Relaxed structures from a DFT study of Pt on Ir's site at the coherent twin boundary on (111) in Ir (Fm-3m)

They can include metastable forms and reference structures, such as a clean host or a free molecule. Learned potentials proposed many of the starting structures, and made any amorphous part.

A guest at one site (Ir191Pt), relaxed in r2SCAN:
192
Lattice="8.1569 -4.7094 0 0 9.4187 0 0 0 35.5277" pbc="T T T"
Ir 5.438 -3.14 2.213
Ir 1.359 -0.785 2.213
Ir 4.079 -0.785 2.213
Ir 6.799 -0.786 2.217
Ir -0.001 1.57 2.213
Ir 2.719 1.57 2.214
Ir 5.439 1.57 2.213
Ir 1.359 3.925 2.213
Ir 4.079 3.925 2.213
Ir 6.796 3.924 2.217
Ir 0 6.279 2.213
Ir 2.719 6.281 2.217
Ir 6.798 -3.924 4.437
Ir 2.719 -1.57 4.439
Ir 5.437 -1.57 4.437
Ir 1.359 0.784 4.435
Ir 4.079 0.784 4.435
Ir 6.797 0.786 4.437
Ir 0 3.14 4.439
Ir 2.719 3.14 4.435
Ir 5.438 3.14 4.439
Ir 1.359 5.494 4.437
Ir 4.079 5.494 4.437
Ir 0.001 7.849 4.437
Ir 6.796 -2.354 6.646
Ir 0.005 0.003 6.65
Ir 2.719 -0.013 6.627
Ir 5.433 0.003 6.65
Ir 8.156 0.001 6.646
Ir 1.348 2.361 6.627
Ir 4.09 2.361 6.627
Ir 6.799 2.355 6.646
Ir 2.719 4.704 6.65
Ir 5.439 4.71 6.646
Ir 1.359 7.063 6.646
Ir 4.078 7.063 6.646
Ir 5.438 -3.14 8.878
Ir 8.139 -3.142 8.878
Ir 4.089 -0.799 8.878
Ir 6.797 -0.785 8.878
Pt 2.719 1.57 8.878
Ir 5.456 1.568 8.878
Ir 1.352 3.941 8.878
Ir 4.086 3.941 8.878
Ir 6.798 3.925 8.878
Ir 0 6.279 8.878
Ir 2.719 6.279 8.878
Ir 1.349 8.62 8.878
Ir 6.796 -2.354 11.111
Ir 0.005 0.003 11.107
Ir 2.719 -0.013 11.13
Ir 5.433 0.003 11.107
Ir 8.156 0.001 11.111
Ir 1.348 2.361 11.13
Ir 4.09 2.361 11.13
Ir 6.799 2.355 11.111
Ir 2.719 4.704 11.107
Ir 5.439 4.71 11.111
Ir 1.359 7.063 11.111
Ir 4.078 7.063 11.111
Ir 6.798 -3.924 13.32
Ir 2.719 -1.57 13.318
Ir 5.437 -1.57 13.32
Ir 1.359 0.784 13.321
Ir 4.079 0.784 13.321
Ir 6.797 0.786 13.32
Ir 0 3.14 13.318
Ir 2.719 3.14 13.321
Ir 5.438 3.14 13.318
Ir 1.359 5.494 13.32
Ir 4.079 5.494 13.32
Ir 0.001 7.849 13.32
Ir 5.438 -3.14 15.544
Ir 1.359 -0.785 15.544
Ir 4.079 -0.785 15.544
Ir 6.799 -0.786 15.54
Ir -0.001 1.57 15.544
Ir 2.719 1.57 15.543
Ir 5.439 1.57 15.544
Ir 1.359 3.925 15.544
Ir 4.079 3.925 15.544
Ir 6.796 3.924 15.54
Ir 0 6.279 15.544
Ir 2.719 6.281 15.54
Ir 4.078 -2.355 17.762
Ir 6.797 -2.354 17.762
Ir 0.001 0 17.764
Ir 2.719 0 17.762
Ir 5.437 0 17.764
Ir 1.36 2.355 17.762
Ir 4.078 2.355 17.762
Ir 6.798 2.355 17.762
Ir 0 4.71 17.762
Ir 2.719 4.708 17.764
Ir 5.438 4.71 17.762
Ir 1.36 7.064 17.762
Ir 6.797 -3.924 19.982
Ir 2.719 -1.57 19.982
Ir 5.438 -1.57 19.982
Ir 1.36 0.785 19.983
Ir 4.078 0.785 19.983
Ir 6.798 0.785 19.982
Ir 0 3.14 19.982
Ir 2.719 3.139 19.983
Ir 5.438 3.14 19.982
Ir 1.359 5.494 19.982
Ir 4.079 5.494 19.982
Ir 0 7.849 19.982
Ir 5.438 -3.14 22.206
Ir 1.359 -0.785 22.205
Ir 4.078 -0.785 22.205
Ir 6.797 -0.785 22.205
Ir 0 1.57 22.205
Ir 2.719 1.57 22.204
Ir 5.438 1.57 22.205
Ir 1.359 3.925 22.205
Ir 4.078 3.925 22.205
Ir 6.798 3.925 22.205
Ir 0 6.279 22.206
Ir 2.719 6.279 22.205
Ir 4.078 -2.355 24.413
Ir 6.797 -2.355 24.413
Ir 0 0 24.414
Ir 2.719 0 24.413
Ir 5.438 0 24.414
Ir 1.36 2.355 24.413
Ir 4.078 2.355 24.413
Ir 6.797 2.355 24.413
Ir 0 4.709 24.413
Ir 2.719 4.71 24.414
Ir 5.438 4.709 24.413
Ir 1.36 7.064 24.413
Ir 6.797 -3.924 26.642
Ir 2.719 -1.57 26.642
Ir 5.438 -1.57 26.642
Ir 1.359 0.785 26.642
Ir 4.078 0.785 26.642
Ir 6.797 0.785 26.642
Ir 0 3.14 26.642
Ir 2.719 3.14 26.642
Ir 5.438 3.14 26.642
Ir 1.359 5.494 26.642
Ir 4.079 5.494 26.642
Ir 0 7.849 26.642
Ir 4.078 -2.355 28.871
Ir 6.797 -2.355 28.871
Ir 0 0 28.871
Ir 2.719 0 28.872
Ir 5.438 0 28.871
Ir 1.36 2.355 28.872
Ir 4.078 2.355 28.872
Ir 6.797 2.355 28.871
Ir 0 4.709 28.871
Ir 2.719 4.71 28.871
Ir 5.438 4.709 28.871
Ir 1.36 7.064 28.871
Ir 5.438 -3.14 31.079
Ir 1.359 -0.785 31.079
Ir 4.078 -0.785 31.079
Ir 6.797 -0.785 31.08
Ir 0 1.57 31.079
Ir 2.719 1.57 31.081
Ir 5.438 1.57 31.079
Ir 1.359 3.925 31.079
Ir 4.078 3.925 31.079
Ir 6.798 3.925 31.08
Ir 0 6.279 31.079
Ir 2.719 6.279 31.08
Ir 6.797 -3.924 33.302
Ir 2.719 -1.57 33.302
Ir 5.438 -1.57 33.302
Ir 1.36 0.785 33.301
Ir 4.078 0.785 33.301
Ir 6.798 0.785 33.302
Ir 0 3.14 33.302
Ir 2.719 3.139 33.301
Ir 5.438 3.14 33.302
Ir 1.359 5.494 33.302
Ir 4.079 5.494 33.302
Ir 0 7.849 33.302
Ir 4.078 -2.355 35.522
Ir 6.797 -2.354 35.522
Ir 0.001 0 35.521
Ir 2.719 0 35.522
Ir 5.437 0 35.521
Ir 1.36 2.355 35.522
Ir 4.078 2.355 35.522
Ir 6.798 2.355 35.522
Ir 0 4.71 35.522
Ir 2.719 4.708 35.521
Ir 5.438 4.71 35.522
Ir 1.36 7.064 35.522

A guest at one site (Ir191Pt), relaxed in r2SCAN:
192
Lattice="8.1569 -4.7094 0 0 9.4187 0 0 0 35.5277" pbc="T T T"
Ir 4.08 -2.356 -0.003
Ir 4.077 2.354 -0.003
Ir 0 4.711 -0.003
Ir 5.44 -3.141 2.218
Ir 1.36 -0.785 2.211
Ir 4.079 -0.784 2.214
Ir 6.797 -0.785 2.214
Ir 0 1.571 2.211
Ir 2.717 1.569 2.218
Ir 5.438 1.569 2.214
Ir 1.36 3.924 2.214
Ir 4.078 3.925 2.214
Ir 6.797 3.924 2.211
Ir 0 6.282 2.218
Ir 2.719 6.279 2.214
Ir 6.786 -3.918 4.419
Ir 2.715 -1.567 4.441
Ir 5.436 -1.569 4.437
Ir 1.371 0.792 4.419
Ir 4.08 0.786 4.437
Ir 6.798 0.783 4.437
Ir 0 3.135 4.441
Ir 2.721 3.14 4.437
Ir 5.442 3.142 4.441
Ir 1.359 5.493 4.437
Ir 4.077 5.496 4.437
Ir 0 7.835 4.419
Ir 6.788 -2.338 6.649
Pt 0 0 6.642
Ir 2.738 0 6.649
Ir 5.438 0 6.647
Ir 6.788 2.338 6.649
Ir 1.369 2.371 6.649
Ir 2.719 4.709 6.647
Ir 5.419 4.71 6.649
Ir 1.369 7.048 6.649
Ir 4.078 -2.354 6.65
Ir 4.079 2.355 6.65
Ir 0 4.709 6.65
Ir 5.442 -3.142 8.876
Ir 1.363 -0.787 8.899
Ir 4.079 -0.786 8.881
Ir 6.798 -0.784 8.881
Ir 0 1.574 8.899
Ir 2.715 1.568 8.876
Ir 5.437 1.57 8.881
Ir 1.359 3.925 8.881
Ir 4.078 3.924 8.881
Ir 6.794 3.922 8.899
Ir 0 6.283 8.876
Ir 2.72 6.279 8.881
Ir 4.08 -2.355 11.111
Ir 6.797 -2.354 11.111
Ir 0 0 11.109
Ir 2.72 0 11.111
Ir 5.438 0 11.11
Ir 1.36 2.356 11.111
Ir 4.077 2.354 11.111
Ir 6.796 2.354 11.111
Ir 0 4.711 11.111
Ir 2.719 4.709 11.11
Ir 5.437 4.709 11.111
Ir 1.36 7.063 11.111
Ir 6.797 -3.924 13.32
Ir 2.72 -1.57 13.32
Ir 5.438 -1.57 13.318
Ir 1.36 0.785 13.32
Ir 4.078 0.784 13.318
Ir 6.797 0.785 13.318
Ir 0 3.141 13.32
Ir 2.718 3.139 13.318
Ir 5.437 3.139 13.32
Ir 1.36 5.495 13.318
Ir 4.079 5.494 13.318
Ir 0 7.849 13.32
Ir 5.438 -3.139 15.542
Ir 1.359 -0.785 15.542
Ir 4.078 -0.784 15.543
Ir 6.797 -0.785 15.543
Ir 0 1.57 15.542
Ir 2.719 1.57 15.542
Ir 5.438 1.57 15.543
Ir 1.36 3.924 15.543
Ir 4.079 3.925 15.543
Ir 6.797 3.924 15.542
Ir 0 6.279 15.542
Ir 2.718 6.279 15.543
Ir 4.079 -2.355 17.762
Ir 6.797 -2.355 17.762
Ir 0 0 17.762
Ir 2.719 0 17.762
Ir 5.438 0 17.761
Ir 1.359 2.355 17.762
Ir 4.078 2.355 17.762
Ir 6.797 2.355 17.762
Ir 0 4.709 17.762
Ir 2.719 4.709 17.761
Ir 5.438 4.709 17.762
Ir 1.36 7.064 17.762
Ir 6.797 -3.924 19.981
Ir 2.719 -1.57 19.982
Ir 5.438 -1.57 19.982
Ir 1.36 0.785 19.981
Ir 4.079 0.785 19.982
Ir 6.797 0.785 19.982
Ir 0 3.139 19.982
Ir 2.719 3.14 19.982
Ir 5.438 3.14 19.982
Ir 1.36 5.494 19.982
Ir 4.078 5.494 19.982
Ir 0 7.849 19.981
Ir 5.438 -3.14 22.204
Ir 1.36 -0.785 22.205
Ir 4.078 -0.785 22.205
Ir 6.797 -0.785 22.205
Ir 0 1.57 22.205
Ir 2.719 1.57 22.204
Ir 5.438 1.57 22.205
Ir 1.359 3.925 22.205
Ir 4.078 3.924 22.205
Ir 6.797 3.924 22.205
Ir 0 6.279 22.204
Ir 2.719 6.279 22.205
Ir 4.078 -2.355 24.413
Ir 6.797 -2.355 24.413
Ir 0 0 24.413
Ir 2.719 0 24.413
Ir 5.438 0 24.413
Ir 1.359 2.355 24.413
Ir 4.079 2.355 24.413
Ir 6.797 2.355 24.413
Ir 0 4.709 24.413
Ir 2.719 4.709 24.413
Ir 5.438 4.709 24.413
Ir 1.359 7.064 24.413
Ir 6.797 -3.924 26.642
Ir 2.719 -1.57 26.642
Ir 5.438 -1.57 26.642
Ir 1.36 0.785 26.642
Ir 4.079 0.785 26.642
Ir 6.797 0.785 26.642
Ir 0 3.14 26.642
Ir 2.719 3.14 26.642
Ir 5.438 3.14 26.642
Ir 1.36 5.494 26.642
Ir 4.078 5.494 26.642
Ir 0 7.849 26.642
Ir 4.078 -2.355 28.871
Ir 6.797 -2.355 28.87
Ir 0 0 28.873
Ir 2.719 0 28.87
Ir 5.438 0 28.871
Ir 1.36 2.355 28.87
Ir 4.079 2.355 28.871
Ir 6.797 2.355 28.87
Ir 0 4.709 28.871
Ir 2.719 4.709 28.871
Ir 5.438 4.709 28.87
Ir 1.359 7.064 28.87
Ir 5.438 -3.139 31.08
Ir 1.36 -0.785 31.078
Ir 4.079 -0.785 31.079
Ir 6.797 -0.785 31.079
Ir 0 1.57 31.078
Ir 2.719 1.57 31.08
Ir 5.438 1.57 31.079
Ir 1.36 3.924 31.079
Ir 4.078 3.925 31.079
Ir 6.797 3.924 31.078
Ir 0 6.279 31.08
Ir 2.719 6.279 31.079
Ir 6.797 -3.924 33.302
Ir 2.718 -1.569 33.301
Ir 5.438 -1.57 33.303
Ir 1.359 0.785 33.302
Ir 4.079 0.785 33.303
Ir 6.797 0.785 33.303
Ir 0 3.138 33.301
Ir 2.719 3.14 33.303
Ir 5.439 3.14 33.301
Ir 1.359 5.494 33.303
Ir 4.078 5.494 33.303
Ir 0 7.849 33.302
Ir 6.797 -2.354 35.521
Ir 0 0 35.521
Ir 2.72 0 35.521
Ir 5.438 0 35.521
Ir 1.36 2.356 35.521
Ir 6.797 2.354 35.521
Ir 2.719 4.709 35.521
Ir 5.437 4.709 35.521
Ir 1.36 7.064 35.521

A guest at one site (Ir191Pt), relaxed in r2SCAN:
192
Lattice="8.1569 -4.7094 0 0 9.4187 0 0 0 35.5277" pbc="T T T"
Ir 6.799 -2.356 -0.002
Ir 4.077 2.354 -0.002
Ir 1.359 7.066 -0.002
Ir 5.437 -3.139 2.215
Ir 8.146 -3.134 2.198
Ir 4.075 -0.783 2.218
Ir 6.796 -0.785 2.215
Ir 2.729 1.576 2.198
Ir 5.439 1.571 2.215
Ir 1.359 3.92 2.218
Ir 4.08 3.925 2.215
Ir 6.801 3.927 2.218
Ir 0 6.278 2.215
Ir 2.718 6.278 2.215
Ir 1.359 8.622 2.198
Ir 5.438 -1.57 4.44
Ir 8.147 -1.553 4.44
Pt 1.359 0.785 4.438
Ir 4.097 0.785 4.44
Ir 6.797 0.785 4.441
Ir 5.438 3.14 4.44
Ir 8.147 3.123 4.44
Ir 2.728 3.156 4.44
Ir 1.359 5.494 4.44
Ir 4.078 5.494 4.441
Ir 6.779 5.494 4.44
Ir 2.728 7.833 4.44
Ir 6.801 -2.357 6.647
Ir 4.075 2.353 6.647
Ir 1.359 7.068 6.647
Ir 4.08 -2.355 6.651
Ir 2.73 -0.006 6.668
Ir 5.439 -0.001 6.651
Ir 1.359 2.367 6.668
Ir 6.796 2.354 6.651
Ir 0 4.711 6.651
Ir 2.719 4.711 6.651
Ir 5.437 4.708 6.651
Ir 8.146 4.703 6.668
Ir 5.438 -3.14 8.88
Ir 8.155 -3.139 8.885
Ir 4.075 -0.783 8.877
Ir 6.798 -0.785 8.88
Ir 2.72 1.571 8.885
Ir 5.438 1.569 8.88
Ir 1.359 3.921 8.877
Ir 4.078 3.925 8.88
Ir 6.801 3.926 8.877
Ir 0 6.279 8.88
Ir 2.719 6.279 8.88
Ir 1.359 8.632 8.885
Ir 4.079 -2.354 11.108
Ir 6.797 -2.355 11.11
Ir 0 0 11.113
Ir 2.719 0 11.113
Ir 5.438 -0.001 11.108
Ir 1.359 2.355 11.113
Ir 4.079 2.355 11.11
Ir 6.797 2.355 11.108
Ir 0.001 4.71 11.108
Ir 2.718 4.71 11.108
Ir 5.438 4.708 11.108
Ir 1.359 7.064 11.11
Ir 6.797 -3.924 13.318
Ir 2.719 -1.57 13.318
Ir 5.438 -1.57 13.318
Ir 1.359 0.785 13.319
Ir 4.079 0.785 13.318
Ir 6.797 0.785 13.319
Ir 0 3.14 13.318
Ir 2.719 3.14 13.318
Ir 5.438 3.14 13.318
Ir 1.359 5.494 13.318
Ir 4.078 5.494 13.319
Ir 0 7.848 13.318
Ir 5.438 -3.139 15.541
Ir 1.359 -0.785 15.541
Ir 4.078 -0.785 15.541
Ir 6.797 -0.785 15.541
Ir 0 1.57 15.541
Ir 2.719 1.57 15.541
Ir 5.438 1.57 15.541
Ir 1.359 3.924 15.541
Ir 4.078 3.924 15.541
Ir 6.797 3.924 15.541
Ir 0 6.279 15.541
Ir 2.719 6.279 15.541
Ir 4.078 -2.355 17.761
Ir 6.797 -2.355 17.761
Ir 0 0 17.761
Ir 2.719 0 17.761
Ir 5.438 0 17.761
Ir 1.359 2.355 17.761
Ir 4.079 2.355 17.761
Ir 6.797 2.355 17.761
Ir 0 4.709 17.761
Ir 2.719 4.709 17.761
Ir 5.438 4.709 17.761
Ir 1.359 7.064 17.761
Ir 6.797 -3.925 19.981
Ir 2.719 -1.57 19.981
Ir 5.438 -1.57 19.981
Ir 1.359 0.785 19.981
Ir 4.078 0.785 19.981
Ir 6.797 0.785 19.981
Ir 0 3.14 19.981
Ir 2.719 3.14 19.981
Ir 5.438 3.14 19.981
Ir 1.359 5.494 19.981
Ir 4.078 5.494 19.981
Ir 0 7.849 19.981
Ir 5.438 -3.14 22.204
Ir 1.359 -0.785 22.204
Ir 4.079 -0.785 22.204
Ir 6.797 -0.785 22.204
Ir 0 1.57 22.204
Ir 2.719 1.57 22.204
Ir 5.438 1.57 22.204
Ir 1.359 3.925 22.204
Ir 4.078 3.924 22.204
Ir 6.797 3.924 22.204
Ir 0 6.279 22.204
Ir 2.719 6.279 22.204
Ir 4.078 -2.355 24.412
Ir 6.797 -2.355 24.413
Ir 0 0 24.412
Ir 2.719 0 24.412
Ir 5.438 0 24.412
Ir 1.359 2.355 24.412
Ir 4.078 2.355 24.413
Ir 6.797 2.355 24.412
Ir 0 4.709 24.412
Ir 2.719 4.709 24.412
Ir 5.438 4.709 24.412
Ir 1.359 7.064 24.413
Ir 6.797 -3.925 26.641
Ir 2.719 -1.57 26.641
Ir 5.438 -1.57 26.642
Ir 1.359 0.785 26.643
Ir 4.079 0.785 26.641
Ir 6.797 0.785 26.641
Ir 0 3.14 26.641
Ir 2.719 3.14 26.641
Ir 5.438 3.14 26.642
Ir 1.359 5.494 26.642
Ir 4.078 5.494 26.641
Ir 0 7.849 26.641
Ir 4.078 -2.355 28.871
Ir 6.797 -2.355 28.871
Ir 0 0 28.87
Ir 2.719 0 28.87
Ir 5.438 0 28.871
Ir 1.359 2.354 28.87
Ir 4.079 2.355 28.871
Ir 6.797 2.355 28.871
Ir 0 4.709 28.871
Ir 2.719 4.709 28.871
Ir 5.438 4.709 28.871
Ir 1.359 7.064 28.871
Ir 5.438 -3.139 31.079
Ir 1.359 -0.785 31.079
Ir 4.077 -0.784 31.078
Ir 6.797 -0.785 31.079
Ir 0 1.57 31.079
Ir 2.719 1.57 31.079
Ir 5.438 1.57 31.079
Ir 1.359 3.923 31.078
Ir 4.079 3.925 31.079
Ir 6.798 3.925 31.078
Ir 0 6.279 31.079
Ir 2.719 6.279 31.079
Ir 6.797 -3.925 33.301
Ir 2.719 -1.57 33.301
Ir 5.439 -1.571 33.305
Ir 1.359 0.785 33.301
Ir 4.079 0.785 33.301
Ir 6.797 0.785 33.302
Ir 0 3.14 33.301
Ir 2.719 3.14 33.301
Ir 5.437 3.139 33.305
Ir 1.359 5.496 33.305
Ir 4.078 5.494 33.302
Ir 0 7.849 33.301
Ir 4.078 -2.355 35.522
Ir 2.72 -0.001 35.519
Ir 5.438 0.001 35.522
Ir 1.359 2.356 35.519
Ir 6.798 2.354 35.522
Ir -0.001 4.709 35.522
Ir 2.72 4.709 35.522
Ir 5.438 4.71 35.522
Ir 8.156 4.709 35.519

A guest at one site (Ir191Pt), relaxed in r2SCAN:
192
Lattice="8.1569 -4.7094 0 0 9.4187 0 0 0 35.5277" pbc="T T T"
Ir 0.004 0.002 -0.002
Ir 5.434 0.002 -0.002
Ir 2.719 4.705 -0.002
Ir 5.438 -3.14 2.217
Ir 8.138 -3.14 2.217
Ir 4.088 -0.801 2.217
Ir 6.798 -0.785 2.217
Pt 2.719 1.57 2.218
Ir 5.457 1.57 2.217
Ir 1.35 3.941 2.217
Ir 4.088 3.941 2.217
Ir 6.797 3.924 2.217
Ir 0 6.279 2.217
Ir 2.719 6.279 2.217
Ir 1.35 8.617 2.217
Ir 2.719 -1.565 4.439
Ir 5.44 -1.57 4.443
Ir 6.798 0.784 4.443
Ir 0.004 3.137 4.439
Ir 5.434 3.137 4.439
Ir 8.155 3.139 4.443
Ir 1.36 5.496 4.443
Ir 4.078 5.496 4.443
Ir 6.796 5.493 4.443
Ir 1.349 0.779 4.46
Ir 4.089 0.779 4.46
Ir 2.719 3.152 4.46
Ir 0.001 0 6.648
Ir 5.437 0 6.648
Ir 2.719 4.709 6.648
Ir 4.079 -2.354 6.651
Ir 6.797 -2.355 6.651
Ir 2.719 -0.001 6.654
Ir 1.359 2.355 6.654
Ir 4.079 2.355 6.654
Ir 6.797 2.354 6.651
Ir 0.001 4.71 6.651
Ir 5.437 4.71 6.651
Ir 1.359 7.064 6.651
Ir 5.438 -3.14 8.882
Ir 1.359 -0.785 8.881
Ir 4.079 -0.785 8.881
Ir 6.797 -0.785 8.877
Ir 0 1.57 8.881
Ir 2.719 1.57 8.88
Ir 5.438 1.57 8.881
Ir 1.36 3.925 8.881
Ir 4.078 3.925 8.881
Ir 6.798 3.925 8.877
Ir 0 6.279 8.882
Ir 2.719 6.279 8.877
Ir 4.079 -2.355 11.11
Ir 6.797 -2.355 11.11
Ir 0 0 11.109
Ir 2.719 0 11.11
Ir 5.438 0 11.109
Ir 1.359 2.355 11.11
Ir 4.079 2.355 11.11
Ir 6.798 2.355 11.11
Ir 0 4.71 11.11
Ir 2.719 4.709 11.109
Ir 5.438 4.71 11.11
Ir 1.359 7.064 11.11
Ir 6.797 -3.924 13.318
Ir 2.719 -1.57 13.318
Ir 5.438 -1.57 13.318
Ir 1.359 0.785 13.318
Ir 4.079 0.785 13.318
Ir 6.798 0.785 13.318
Ir 0 3.14 13.318
Ir 2.719 3.14 13.318
Ir 5.438 3.14 13.318
Ir 1.359 5.494 13.318
Ir 4.079 5.494 13.318
Ir 0 7.849 13.318
Ir 5.438 -3.14 15.542
Ir 1.359 -0.785 15.541
Ir 4.078 -0.785 15.541
Ir 6.797 -0.785 15.54
Ir 0 1.57 15.541
Ir 2.719 1.57 15.541
Ir 5.438 1.57 15.541
Ir 1.359 3.924 15.541
Ir 4.078 3.924 15.541
Ir 6.798 3.925 15.54
Ir 0 6.279 15.542
Ir 2.719 6.279 15.54
Ir 4.078 -2.355 17.761
Ir 6.797 -2.355 17.761
Ir 0 0 17.761
Ir 2.719 0 17.761
Ir 5.438 0 17.761
Ir 1.36 2.355 17.761
Ir 4.078 2.355 17.761
Ir 6.797 2.355 17.761
Ir 0 4.709 17.761
Ir 2.719 4.709 17.761
Ir 5.438 4.709 17.761
Ir 1.36 7.064 17.761
Ir 6.797 -3.925 19.981
Ir 2.719 -1.57 19.981
Ir 5.438 -1.57 19.981
Ir 1.359 0.785 19.981
Ir 4.078 0.785 19.981
Ir 6.797 0.785 19.981
Ir 0 3.14 19.981
Ir 2.719 3.14 19.981
Ir 5.438 3.14 19.981
Ir 1.36 5.494 19.981
Ir 4.078 5.494 19.981
Ir 0 7.849 19.981
Ir 5.438 -3.14 22.204
Ir 1.36 -0.785 22.204
Ir 4.078 -0.785 22.204
Ir 6.797 -0.785 22.203
Ir 0 1.57 22.204
Ir 2.719 1.57 22.203
Ir 5.438 1.57 22.204
Ir 1.36 3.924 22.204
Ir 4.078 3.924 22.204
Ir 6.797 3.924 22.203
Ir 0 6.279 22.204
Ir 2.719 6.279 22.203
Ir 4.078 -2.355 24.412
Ir 6.797 -2.355 24.412
Ir 0 0 24.412
Ir 2.719 0 24.412
Ir 5.438 0 24.412
Ir 1.36 2.355 24.412
Ir 4.078 2.355 24.412
Ir 6.797 2.355 24.412
Ir 0 4.709 24.412
Ir 2.719 4.709 24.412
Ir 5.438 4.709 24.412
Ir 1.359 7.064 24.412
Ir 6.797 -3.924 26.641
Ir 2.719 -1.57 26.642
Ir 5.438 -1.57 26.641
Ir 1.359 0.785 26.64
Ir 4.079 0.785 26.64
Ir 6.797 0.785 26.641
Ir 0 3.14 26.642
Ir 2.719 3.14 26.64
Ir 5.438 3.14 26.642
Ir 1.359 5.494 26.641
Ir 4.079 5.494 26.641
Ir 0 7.849 26.641
Ir 4.078 -2.355 28.871
Ir 6.797 -2.354 28.871
Ir 0.001 0 28.869
Ir 2.719 0 28.87
Ir 5.437 0 28.869
Ir 1.36 2.355 28.87
Ir 4.078 2.355 28.87
Ir 6.798 2.355 28.871
Ir 0 4.709 28.871
Ir 2.719 4.709 28.869
Ir 5.438 4.709 28.871
Ir 1.36 7.064 28.871
Ir 5.438 -3.14 31.078
Ir 1.359 -0.785 31.077
Ir 4.079 -0.785 31.077
Ir 6.799 -0.786 31.082
Ir -0.001 1.569 31.077
Ir 2.719 1.57 31.078
Ir 5.439 1.569 31.077
Ir 1.359 3.925 31.077
Ir 4.078 3.925 31.077
Ir 6.796 3.924 31.082
Ir 0 6.279 31.078
Ir 2.719 6.281 31.082
Ir 6.798 -3.924 33.302
Ir 2.719 -1.568 33.305
Ir 5.437 -1.57 33.302
Ir 1.359 0.784 33.299
Ir 4.079 0.784 33.299
Ir 6.797 0.786 33.302
Ir 0.002 3.139 33.305
Ir 2.719 3.141 33.299
Ir 5.436 3.139 33.305
Ir 1.359 5.494 33.302
Ir 4.079 5.494 33.302
Ir 0.001 7.849 33.302
Ir 6.796 -2.353 35.522
Ir 2.719 -0.012 35.505
Ir 8.155 0 35.522
Ir 1.349 2.361 35.505
Ir 4.089 2.361 35.505
Ir 6.798 2.356 35.522
Ir 5.439 4.71 35.522
Ir 1.36 7.063 35.522
Ir 4.078 7.063 35.522
